Relaxed structures: Sr2OTe

Hydrostatic pressure was applied to Sr2OTe. The atoms and the lattice relaxed at each pressure.

Sr2OTe (P4/nmm), relaxed in LDA (VASP):
{"group": "P4/nmm", "origin": 2, "cell": {"a": 4.688, "c": 9.309}, "sites": [["O", "2c", 0.25, 0.25, 0.9168], ["Sr", "2a", 0.25, 0.75, 0], ["Sr", "2c", 0.25, 0.25, 0.6676], ["Te", "2c", 0.25, 0.25, 0.3057]]}

Sr2OTe (P4/nmm), at 2 GPa, relaxed in HSE06 (VASP):
{"group": "P4/nmm", "origin": 2, "cell": {"a": 4.728, "c": 9.381}, "sites": [["O", "2c", 0.25, 0.25, 0.9167], ["Sr", "2a", 0.25, 0.75, 0], ["Sr", "2c", 0.25, 0.25, 0.6671], ["Te", "2c", 0.25, 0.25, 0.3081]]}

Sr2OTe (P4/nmm), at 2 GPa, relaxed in PBEsol (GPAW):
{"group": "P4/nmm", "origin": 2, "cell": {"a": 4.688, "c": 9.27}, "sites": [["O", "2c", 0.25, 0.25, 0.9158], ["Sr", "2a", 0.25, 0.75, 0], ["Sr", "2c", 0.25, 0.25, 0.6652], ["Te", "2c", 0.25, 0.25, 0.3054]]}

Sr2OTe (P4/nmm), at 2 GPa, relaxed in r2SCAN (VASP):
{"group": "P4/nmm", "origin": 2, "cell": {"a": 4.735, "c": 9.393}, "sites": [["O", "2c", 0.25, 0.25, 0.9164], ["Sr", "2a", 0.25, 0.75, 0], ["Sr", "2c", 0.25, 0.25, 0.6664], ["Te", "2c", 0.25, 0.25, 0.3071]]}

Sr2OTe (P4/nmm), at 4 GPa, relaxed in HSE06 (VASP):
{"group": "P4/nmm", "origin": 2, "cell": {"a": 4.681, "c": 9.261}, "sites": [["O", "2c", 0.25, 0.25, 0.9155], ["Sr", "2a", 0.25, 0.75, 0], ["Sr", "2c", 0.25, 0.25, 0.6645], ["Te", "2c", 0.25, 0.25, 0.3069]]}

Sr2OTe (P4/nmm), at 4 GPa, relaxed in PBEsol (GPAW):
{"group": "P4/nmm", "origin": 2, "cell": {"a": 4.64, "c": 9.152}, "sites": [["O", "2c", 0.25, 0.25, 0.9144], ["Sr", "2a", 0.25, 0.75, 0], ["Sr", "2c", 0.25, 0.25, 0.6625], ["Te", "2c", 0.25, 0.25, 0.3041]]}

Sr2OTe (P4/nmm), at 4 GPa, relaxed in r2SCAN (VASP):
{"group": "P4/nmm", "origin": 2, "cell": {"a": 4.686, "c": 9.272}, "sites": [["O", "2c", 0.25, 0.25, 0.9151], ["Sr", "2a", 0.25, 0.75, 0], ["Sr", "2c", 0.25, 0.25, 0.6638], ["Te", "2c", 0.25, 0.25, 0.3059]]}

Sr2OTe (P4/nmm), at 6 GPa, relaxed in HSE06 (VASP):
{"group": "P4/nmm", "origin": 2, "cell": {"a": 4.637, "c": 9.157}, "sites": [["O", "2c", 0.25, 0.25, 0.9144], ["Sr", "2a", 0.25, 0.75, 0], ["Sr", "2c", 0.25, 0.25, 0.6622], ["Te", "2c", 0.25, 0.25, 0.3056]]}

Sr2OTe (P4/nmm), at 6 GPa, relaxed in PBEsol (GPAW):
{"group": "P4/nmm", "origin": 2, "cell": {"a": 4.597, "c": 9.055}, "sites": [["O", "2c", 0.25, 0.25, 0.9131], ["Sr", "2a", 0.25, 0.75, 0], ["Sr", "2c", 0.25, 0.25, 0.6602], ["Te", "2c", 0.25, 0.25, 0.3028]]}

Sr2OTe (P4/nmm), at 6 GPa, relaxed in r2SCAN (VASP):
{"group": "P4/nmm", "origin": 2, "cell": {"a": 4.643, "c": 9.171}, "sites": [["O", "2c", 0.25, 0.25, 0.914], ["Sr", "2a", 0.25, 0.75, 0], ["Sr", "2c", 0.25, 0.25, 0.6616], ["Te", "2c", 0.25, 0.25, 0.3047]]}

Sr2OTe (P4/nmm), at 8 GPa, relaxed in HSE06 (VASP):
{"group": "P4/nmm", "origin": 2, "cell": {"a": 4.597, "c": 9.067}, "sites": [["O", "2c", 0.25, 0.25, 0.9132], ["Sr", "2a", 0.25, 0.75, 0], ["Sr", "2c", 0.25, 0.25, 0.6602], ["Te", "2c", 0.25, 0.25, 0.3043]]}

Sr2OTe (P4/nmm), at 8 GPa, relaxed in PBEsol (GPAW):
{"group": "P4/nmm", "origin": 2, "cell": {"a": 4.557, "c": 8.971}, "sites": [["O", "2c", 0.25, 0.25, 0.9118], ["Sr", "2a", 0.25, 0.75, 0], ["Sr", "2c", 0.25, 0.25, 0.6581], ["Te", "2c", 0.25, 0.25, 0.3015]]}

Sr2OTe (P4/nmm), at 8 GPa, relaxed in r2SCAN (VASP):
{"group": "P4/nmm", "origin": 2, "cell": {"a": 4.604, "c": 9.084}, "sites": [["O", "2c", 0.25, 0.25, 0.9128], ["Sr", "2a", 0.25, 0.75, 0], ["Sr", "2c", 0.25, 0.25, 0.6596], ["Te", "2c", 0.25, 0.25, 0.3035]]}

Sr2OTe (P4/nmm), at 8 GPa, relaxed in LDA (VASP):
{"group": "P4/nmm", "origin": 2, "cell": {"a": 4.517, "c": 8.905}, "sites": [["O", "2c", 0.25, 0.25, 0.9113], ["Sr", "2a", 0.25, 0.75, 0], ["Sr", "2c", 0.25, 0.25, 0.6576], ["Te", "2c", 0.25, 0.25, 0.3007]]}
